Relaxed crystal structures

Bi12SiO20 (I23), relaxed in r2SCANh:
{"group": "I23", "cell": {"a": 10.125}, "sites": [["Bi", "24f", 0.0166, 0.1759, 0.3177], ["Si", "2a", 0, 0, 0], ["O", "8c", 0.1966, 0.1966, 0.1966], ["O", "8c", 0.4061, 0.4061, 0.4061], ["O", "24f", 0.0142, 0.3661, 0.7493]]}

Au4SiO8 (P-4m2), relaxed in r2SCANh:
{"group": "P-4m2", "cell": {"a": 6.748, "c": 3.947}, "sites": [["Au", "4i", 0.2601, 0.2601, 0.5], ["Si", "1a", 0, 0, 0], ["O", "4j", 0.2028, 0, 0.2287], ["O", "4k", 0.2905, 0.5, 0.7602]]}

Au4SiO8 (I41/a), relaxed in r2SCANh:
{"group": "I4_1/a", "origin": 1, "cell": {"a": 7.248, "c": 14.3}, "sites": [["Au", "16f", 0.1578, 0.2422, 0.0542], ["Si", "4b", 0, 0, 0.5], ["O", "16f", 0.891, 0.1577, 0.0684], ["O", "16f", 0.414, 0.3194, 0.0523]]}

Au2O3 (Fdd2), relaxed in r2SCANh:
{"group": "Fdd2", "cell": {"a": 12.816, "b": 10.499, "c": 3.9}, "sites": [["Au", "16b", 0.0454, 0.1332, 0], ["O", "16b", 0.1681, 0.0195, 0.1124], ["O", "8a", 0, 0, 0.687]]}

Ti9SiO20 (Cmmm), relaxed in r2SCANh:
{"group": "Cmmm", "cell": {"a": 6.425, "b": 6.415, "c": 14.617}, "sites": [["Si", "2a", 0, 0, 0], ["Ti", "4k", 0, 0, 0.1947], ["Ti", "4k", 0, 0, 0.3983], ["Ti", "4l", 0, 0.5, 0.0961], ["Ti", "4l", 0, 0.5, 0.2978], ["Ti", "2c", 0.5, 0, 0.5], ["O", "4g", 0.293, 0, 0], ["O", "8o", 0.305, 0, 0.1966], ["O", "8o", 0.3042, 0, 0.3988], ["O", "8n", 0, 0.1866, 0.0897], ["O", "8n", 0, 0.1955, 0.2966], ["O", "4j", 0, 0.1955, 0.5]]}

Ru2SiO4 (Fd-3m), relaxed in r2SCANh:
{"group": "Fd-3m", "origin": 2, "cell": {"a": 8.301}, "sites": [["Ru", "16d", 0.5, 0.5, 0.5], ["Si", "8a", 0.125, 0.125, 0.125], ["O", "32e", 0.2399, 0.2399, 0.2399]]}

Mo4SiO8 (F-43m), relaxed in r2SCANh:
{"group": "F-43m", "cell": {"a": 8.217}, "sites": [["Mo", "16e", 0.6069, 0.6069, 0.6069], ["Si", "4a", 0, 0, 0], ["O", "16e", 0.8832, 0.8832, 0.8832], ["O", "16e", 0.3659, 0.3659, 0.3659]]}

Ta3SiO6 (R-3), relaxed in r2SCANh:
{"group": "R-3", "cell": {"a": 7.718, "c": 14.127}, "sites": [["Ta", "18f", 0.2223, 0.0199, 0.0759], ["Si", "6c", 0, 0, 0.2687], ["O", "18f", 0.1676, 0.1982, 0.1805], ["O", "18f", 0.2613, 0.8156, -0.0043]]}

Ti7SiO16 (R-3), relaxed in r2SCANh:
{"group": "R-3", "cell": {"a": 6.719, "c": 16.897}, "sites": [["Si", "3a", 0, 0, 0], ["Ti", "3b", 0, 0, 0.5], ["Ti", "9d", 0.5, 0, 0.5], ["Ti", "9e", 0.5, 0, 0], ["O", "6c", 0, 0, 0.1742], ["O", "6c", 0, 0, 0.3276], ["O", "18f", 0.7477, 0.9554, 0.9445], ["O", "18f", 0.7247, 0.9408, 0.4427]]}

Ti7SiO16 (R32), relaxed in r2SCANh:
{"group": "R32", "cell": {"a": 6.746, "c": 17.322}, "sites": [["Ti", "3a", 0, 0, 0], ["Ti", "9d", 0.5561, 0, 0], ["Ti", "9e", 0.4348, 0, 0.5], ["Si", "3b", 0, 0, 0.5], ["O", "6c", 0, 0, 0.1738], ["O", "6c", 0, 0, 0.3252], ["O", "18f", 0.0605, 0.5649, 0.6068], ["O", "18f", 0.083, 0.5089, 0.1093]]}

TiO2 (R3), relaxed in r2SCANh:
{"group": "R3", "cell": {"a": 6.707, "c": 8.576}, "sites": [["Ti", "3a", 0, 0, 0.6687], ["Ti", "9b", 0.0079, 0.463, 0.6451], ["O", "3a", 0, 0, 0.2856], ["O", "3a", 0, 0, 0.9001], ["O", "9b", 0.0026, 0.5483, 0.4016], ["O", "9b", 0.1357, 0.4159, 0.1908]]}

Nb8SiO22 (C2), relaxed in r2SCANh:
{"group": "C2", "cell": {"a": 15.092, "b": 3.807, "c": 14.692, "beta": 103.91}, "sites": [["Nb", "4c", 0.1934, 0.0244, 0.0609], ["Nb", "4c", -0.0065, 0.0172, 0.1758], ["Nb", "4c", 0.3752, 0.0049, 0.295], ["Nb", "4c", 0.1753, 0.025, 0.4179], ["Si", "2b", 0, 0.7705, 0.5], ["O", "4c", 0.2094, 0.525, 0.0312], ["O", "4c", 0.9812, 0.5185, 0.2045], ["O", "4c", 0.3984, 0.5183, 0.2671], ["O", "4c", 0.2073, 0.5127, 0.4463], ["O", "4c", 0.0955, 0.0182, 0.1187], ["O", "4c", 0.2846, 0.0004, 0.3528], ["O", "4c", 0.0935, 0.023, 0.9312], ["O", "4c", 0.2841, 0.0306, 0.1665], ["O", "4c", 0.0966, 0.0235, 0.3067], ["O", "4c", 0.4727, 0.0426, 0.404], ["O", "4c", 0.0896, -0.0046, 0.4946]]}

Ti10SiO22 (C2), relaxed in r2SCANh:
{"group": "C2", "cell": {"a": 9.869, "b": 3.786, "c": 20.605, "beta": 109.21}, "sites": [["Si", "2a", 0, 0.256, 0], ["Ti", "4c", 0.1526, 0.0022, 0.1625], ["Ti", "4c", 0.3123, 0.5131, 0.0996], ["Ti", "4c", 0.4061, 0.0003, 0.3441], ["Ti", "4c", 0.5772, 0.4996, 0.2879], ["Ti", "4c", 0.6638, -0.003, 0.5274], ["O", "4c", 0.1853, 0.5059, 0.156], ["O", "4c", 0.2989, 0.0011, 0.1145], ["O", "4c", 0.4325, 0.5004, 0.3341], ["O", "4c", 0.5512, -0.0006, 0.2974], ["O", "4c", 0.6894, 0.4974, 0.5177], ["O", "4c", 0.2445, 0.0059, 0.2573], ["O", "4c", 0.4873, 0.4933, 0.1907], ["O", "4c", 0.501, -0.0012, 0.4399], ["O", "4c", 0.7411, 0.4976, 0.3764], ["O", "4c", 0.9876, 0.0378, 0.0675], ["O", "4c", 0.15, 0.4768, 0.0236]]}

Ti9SiO20 (I-4), relaxed in r2SCANh:
{"group": "I-4", "cell": {"a": 8.352, "c": 9.469}, "sites": [["Si", "2a", 0, 0, 0], ["Ti", "8g", 0.3878, 0.8036, 0.0022], ["Ti", "8g", 0.0967, 0.1972, 0.2513], ["Ti", "2d", 0, 0.5, 0.75], ["O", "4e", 0, 0, 0.1878], ["O", "4f", 0, 0.5, 0.9569], ["O", "8g", 0.4035, 0.7963, 0.2103], ["O", "8g", 0.3919, 0.8024, 0.7956], ["O", "8g", 0.0948, 0.1903, 0.03], ["O", "8g", 0.0964, 0.1989, 0.4541]]}

Sb12SiO20 (I23), relaxed in r2SCANh:
{"group": "I23", "cell": {"a": 9.911}, "sites": [["Sb", "24f", 0.0235, 0.1741, 0.3185], ["Si", "2a", 0, 0, 0], ["O", "8c", 0.1933, 0.1933, 0.1933], ["O", "8c", 0.4042, 0.4042, 0.4042], ["O", "24f", 0.0197, 0.3591, 0.7362]]}
